Relaxed crystal structures

NaBiCd2F8 (I4/mmm), relaxed in r2SCAN:
{"group": "I4/mmm", "cell": {"a": 5.447, "c": 10.947}, "sites": [["Na", "2a", 0, 0, 0], ["Bi", "2b", 0, 0, 0.5], ["Cd", "4d", 0, 0.5, 0.25], ["F", "16m", 0.2464, 0.2464, 0.3723]]}

Na2CdPb (P63/mmc), relaxed in r2SCAN:
{"group": "P6_3/mmc", "cell": {"a": 5.107, "c": 10.135}, "sites": [["Cd", "2b", 0, 0, 0.25], ["Pb", "2c", "1/3", "2/3", 0.25], ["Na", "4f", "1/3", "2/3", 0.5824]]}

Na3Cd2IrO6 (C2/m), relaxed in r2SCAN:
{"group": "C2/m", "cell": {"a": 5.685, "b": 9.835, "c": 5.648, "beta": 110.46}, "sites": [["Ir", "2a", 0, 0, 0], ["Cd", "4g", 0, 0.3316, 0], ["Na", "2d", 0, 0.5, 0.5], ["Na", "4h", 0, 0.1679, 0.5], ["O", "4i", 0.7834, 0, 0.2046], ["O", "8j", 0.2168, 0.1465, 0.2172]]}

NaCdIr2O6 (C2/m), relaxed in r2SCAN:
{"group": "C2/m", "cell": {"a": 5.546, "b": 9.374, "c": 5.832, "beta": 108.8}, "sites": [["Cd", "2a", 0, 0, 0], ["Ir", "4g", 0, 0.3317, 0], ["Na", "2d", 0, 0.5, 0.5], ["O", "4i", 0.685, 0, 0.186], ["O", "8j", 0.2527, 0.1829, 0.1821]]}

Na2CdIrO4 (P2/m), relaxed in r2SCAN:
{"group": "P2/m", "cell": {"a": 5.694, "b": 3.219, "c": 5.589, "beta": 111.06}, "sites": [["Ir", "1a", 0, 0, 0], ["Cd", "1e", 0.5, 0.5, 0], ["Na", "1f", 0, 0.5, 0.5], ["Na", "1g", 0.5, 0, 0.5], ["O", "2n", 0.2037, 0.5, 0.2059], ["O", "2m", 0.7765, 0, 0.2084]]}

Na2CdIrO4 (C2/m), relaxed in r2SCAN:
{"group": "C2/m", "cell": {"a": 10.564, "b": 3.216, "c": 5.686, "beta": 100.14}, "sites": [["Ir", "2a", 0, 0, 0], ["Cd", "2d", 0, 0.5, 0.5], ["Na", "4i", 0.7553, 0, 0.247], ["O", "4i", 0.6006, 0, 0.9011], ["O", "4i", 0.109, 0, 0.3298]]}

Na2PbCdO4 (C2/m), relaxed in r2SCAN:
{"group": "C2/m", "cell": {"a": 11.086, "b": 3.335, "c": 5.768, "beta": 100.95}, "sites": [["Pb", "2a", 0, 0, 0], ["Cd", "2d", 0, 0.5, 0.5], ["Na", "4i", 0.7523, 0, 0.259], ["O", "4i", 0.6119, 0, 0.8853], ["O", "4i", 0.1111, 0, 0.3496]]}

NaIr4CdSi4 (P4/mmm), relaxed in r2SCAN:
{"group": "P4/mmm", "cell": {"a": 4.089, "c": 9.669}, "sites": [["Na", "1a", 0, 0, 0], ["Cd", "1d", 0.5, 0.5, 0.5], ["Ir", "4i", 0, 0.5, 0.2566], ["Si", "2h", 0.5, 0.5, 0.1278], ["Si", "2g", 0, 0, 0.3799]]}

NaIr4CdGe4 (P4/mmm), relaxed in r2SCAN:
{"group": "P4/mmm", "cell": {"a": 4.165, "c": 10.114}, "sites": [["Na", "1a", 0, 0, 0], ["Cd", "1d", 0.5, 0.5, 0.5], ["Ir", "4i", 0, 0.5, 0.2587], ["Ge", "2h", 0.5, 0.5, 0.1288], ["Ge", "2g", 0, 0, 0.3813]]}

NaIr2Ge2 (I4/mmm), relaxed in r2SCAN:
{"group": "I4/mmm", "cell": {"a": 4.134, "c": 10.321}, "sites": [["Na", "2a", 0, 0, 0], ["Ir", "4d", 0, 0.5, 0.25], ["Ge", "4e", 0, 0, 0.3751]]}

Na2Ir4CdGe3 (P4mm), relaxed in r2SCAN:
{"group": "P4mm", "cell": {"a": 4.139, "c": 10.689}, "sites": [["Na", "1a", 0, 0, 0], ["Na", "1b", 0.5, 0.5, 0.4999], ["Ir", "2c", 0.5, 0, 0.2444], ["Ir", "2c", 0.5, 0, 0.7746], ["Ge", "1b", 0.5, 0.5, 0.1245], ["Ge", "1b", 0.5, 0.5, 0.8871], ["Ge", "1a", 0, 0, 0.3658], ["Cd", "1a", 0, 0, 0.6121]]}

Na2Ir3CdGe4 (C222), relaxed in r2SCAN:
{"group": "C222", "cell": {"a": 5.864, "b": 10.747, "c": 5.876}, "sites": [["Cd", "2a", 0, 0, 0], ["Ir", "2b", 0, 0.5, 0], ["Ir", "2c", 0.5, 0, 0.5], ["Ir", "2d", 0, 0, 0.5], ["Na", "4k", 0.25, 0.25, 0.7567], ["Ge", "8l", 0.2656, 0.1311, 0.2687]]}
